Relaxed structures: Fm-3m NaCl(100) on I4/mmm Rb2HgO2(001)

5 cells of NaCl(100) on 5 of Rb2HgO2(001), with [03-1] along [2-10]; the film is strained by +4.1% and +4.1% in the plane and −1.5% along its normal. The learned potential PET-MAD placed the film on the substrate, for up to three pairs of terminations. DFT then relaxed up to 6 Å on each side of the interface, with the rest of the substrate held and the rest of the film rigid, and the same atoms of each slab alone.

The interface (35 Cl, 15 Hg, 35 Na, 30 O and 30 Rb atoms), relaxed in r2SCAN+rVV10:
145
Lattice="4.0872 8.1744 0 -8.1744 4.0872 0 0 0 51.84" pbc="T T F"
Rb -2.037 2.052 6.527
Rb -6.124 6.139 6.527
Rb -2.037 6.139 6.527
Rb 2.05 6.139 6.527
Rb -2.037 10.226 6.527
O -8.166 4.098 7.028
O -4.078 4.098 7.028
O 0.009 4.098 7.028
O -4.079 8.185 7.028
O 0.009 8.185 7.028
Hg 0.004 0.006 8.998
Hg -4.083 4.093 8.998
Hg 0.004 4.093 8.998
Hg -4.083 8.18 8.998
Hg 0.004 8.18 8.998
O 0 0 10.966
O -4.087 4.087 10.966
O 0 4.087 10.966
O -4.087 8.174 10.966
O 0 8.174 10.966
Rb -2.044 2.044 11.369
Rb -6.131 6.131 11.369
Rb -2.044 6.131 11.369
Rb 2.044 6.131 11.369
Rb -2.044 10.218 11.369
Rb 0 0 13.727
Rb -4.087 4.087 13.727
Rb 0 4.087 13.727
Rb -4.087 8.174 13.727
Rb 0 8.174 13.727
O -2.044 2.044 14.13
O -6.131 6.131 14.13
O -2.044 6.131 14.13
O 2.044 6.131 14.13
O -2.044 10.218 14.13
Hg -2.044 2.044 16.114
Hg -6.131 6.131 16.114
Hg -2.044 6.131 16.114
Hg 2.044 6.131 16.114
Hg -2.044 10.218 16.114
O -2.044 2.044 18.098
O -6.131 6.131 18.098
O -2.044 6.131 18.098
O 2.044 6.131 18.098
O -2.044 10.218 18.098
Rb 0 0 18.5
Rb -4.087 4.087 18.5
Rb 0 4.087 18.5
Rb -4.087 8.174 18.5
Rb 0 8.174 18.5
Rb -2.044 2.044 20.859
Rb -6.131 6.131 20.859
Rb -2.044 6.131 20.859
Rb 2.044 6.131 20.859
Rb -2.044 10.218 20.859
O -4.091 4.097 21.215
O -4.084 8.165 21.215
O 0.01 8.178 21.215
O 4.078 8.171 21.215
O 0 4.087 21.607
Hg 0.001 0.009 23.182
Hg -4.079 4.082 23.182
Hg -4.1 8.176 23.182
Hg -0.006 8.162 23.181
Hg -0.003 4.086 23.572
O 0.01 0.027 25.142
O -4.062 4.069 25.142
O -0.02 8.14 25.142
O -4.123 8.185 25.142
Rb -2.048 10.215 25.522
Rb -2.071 1.971 25.64
O -0.006 4.085 25.572
Rb -6.067 6.105 25.641
Rb -2.118 6.151 25.641
Rb 2.062 6.196 25.642
Na -0.008 4.089 27.872
Cl -0.425 1.221 28.676
Cl -2.882 4.507 28.676
Cl 0.404 6.963 28.675
Cl -5.315 7.764 28.675
Cl -2.055 10.223 28.815
Na -5.692 4.878 28.903
Na 3.289 6.586 28.902
Na -2.505 7.392 28.901
Na 0.775 9.774 28.901
Na -0.41 1.305 31.489
Cl -0.011 4.092 31.519
Na -2.798 4.491 31.489
Na 0.387 6.879 31.488
Na -5.399 7.781 31.488
Cl -5.717 4.904 31.555
Cl 3.264 6.561 31.555
Cl -2.48 7.367 31.555
Cl 0.801 9.798 31.555
Na -2.055 10.223 31.572
Cl -0.42 1.231 34.281
Na -3.281 1.64 34.281
Na -0.011 4.092 34.281
Cl -2.873 4.501 34.281
Na -5.733 4.91 34.281
Na 3.258 6.545 34.281
Cl 0.397 6.953 34.281
Na -2.464 7.362 34.281
Cl -5.325 7.771 34.281
Cl -2.055 10.223 34.281
Na -0.42 1.231 37.015
Cl -3.281 1.64 37.015
Cl -0.011 4.092 37.015
Na -2.873 4.501 37.015
Cl -5.733 4.91 37.015
Cl 3.258 6.545 37.015
Na 0.397 6.953 37.015
Cl -2.464 7.362 37.015
Na -5.325 7.771 37.015
Na -2.055 10.223 37.015
Cl -0.42 1.231 39.75
Na -3.281 1.64 39.75
Na -0.011 4.092 39.75
Cl -2.873 4.501 39.75
Na -5.733 4.91 39.75
Na 3.258 6.545 39.75
Cl 0.397 6.953 39.75
Na -2.464 7.362 39.75
Cl -5.325 7.771 39.75
Cl -2.055 10.223 39.75
Na -0.405 1.238 42.507
Cl -0.012 4.09 42.477
Na -2.858 4.508 42.507
Cl -5.734 4.908 42.477
Cl 3.258 6.543 42.477
Na 0.412 6.96 42.507
Cl -2.464 7.36 42.477
Na -5.31 7.778 42.507
Cl 0.806 9.812 42.477
Na -2.04 10.23 42.507
Na -3.275 1.641 45.174
Na -0.006 4.093 45.174
Na -5.728 4.91 45.174
Na 3.264 6.545 45.174
Na -2.458 7.363 45.174
Cl -0.416 1.229 45.274
Cl -2.868 4.498 45.274
Cl 0.401 6.951 45.274
Cl -5.321 7.768 45.274
Cl -2.051 10.221 45.274

The strained slab of Fm-3m NaCl(100) alone (35 Cl and 35 Na atoms), relaxed in r2SCAN+rVV10:
70
Lattice="4.0872 8.1744 0 -8.1744 4.0872 0 0 0 30.24" pbc="T T F"
Cl -0.417 1.229 6.861
Cl -2.872 4.497 6.861
Cl 0.397 6.949 6.863
Cl -5.32 7.765 6.863
Cl -2.054 10.221 6.86
Na -0.005 4.093 6.962
Na -5.729 4.9 6.962
Na 3.261 6.537 6.962
Na -2.464 7.361 6.959
Na 0.806 9.812 6.961
Na -0.421 1.237 9.619
Na -2.865 4.494 9.626
Na 0.402 6.954 9.624
Na -5.309 7.768 9.627
Na -2.051 10.22 9.626
Cl -0.014 4.091 9.658
Cl -5.73 4.905 9.659
Cl 3.257 6.539 9.657
Cl -2.471 7.364 9.659
Cl 0.809 9.811 9.656
Cl -0.426 1.23 12.387
Na -0.017 4.091 12.387
Cl -2.878 4.5 12.387
Na -5.739 4.909 12.387
Na 3.253 6.544 12.387
Cl 0.392 6.952 12.387
Na -2.469 7.361 12.387
Cl -5.33 7.77 12.387
Na 0.8 9.813 12.387
Cl -2.06 10.222 12.387
Na -0.426 1.23 15.122
Cl -0.017 4.091 15.122
Na -2.878 4.5 15.122
Cl -5.739 4.909 15.122
Cl 3.253 6.544 15.122
Na 0.392 6.952 15.122
Cl -2.469 7.361 15.122
Na -5.33 7.77 15.122
Cl 0.8 9.813 15.122
Na -2.06 10.222 15.122
Cl -0.426 1.23 17.856
Na -0.017 4.091 17.856
Cl -2.878 4.5 17.856
Na -5.739 4.909 17.856
Na 3.253 6.544 17.856
Cl 0.392 6.952 17.856
Na -2.469 7.361 17.856
Cl -5.33 7.77 17.856
Na 0.8 9.813 17.856
Cl -2.06 10.222 17.856
Na -0.411 1.237 20.613
Cl -0.017 4.089 20.583
Na -2.863 4.507 20.613
Cl -5.739 4.907 20.583
Cl 3.253 6.542 20.583
Na 0.406 6.959 20.613
Cl -2.469 7.359 20.583
Na -5.316 7.777 20.613
Cl 0.8 9.811 20.583
Na -2.046 10.229 20.613
Na -3.281 1.64 23.28
Na -0.011 4.092 23.28
Na -5.733 4.91 23.28
Na 3.259 6.544 23.28
Na -2.463 7.362 23.28
Cl -0.421 1.228 23.381
Cl -2.874 4.498 23.381
Cl 0.396 6.95 23.381
Cl -5.326 7.768 23.381
Cl -2.056 10.22 23.381
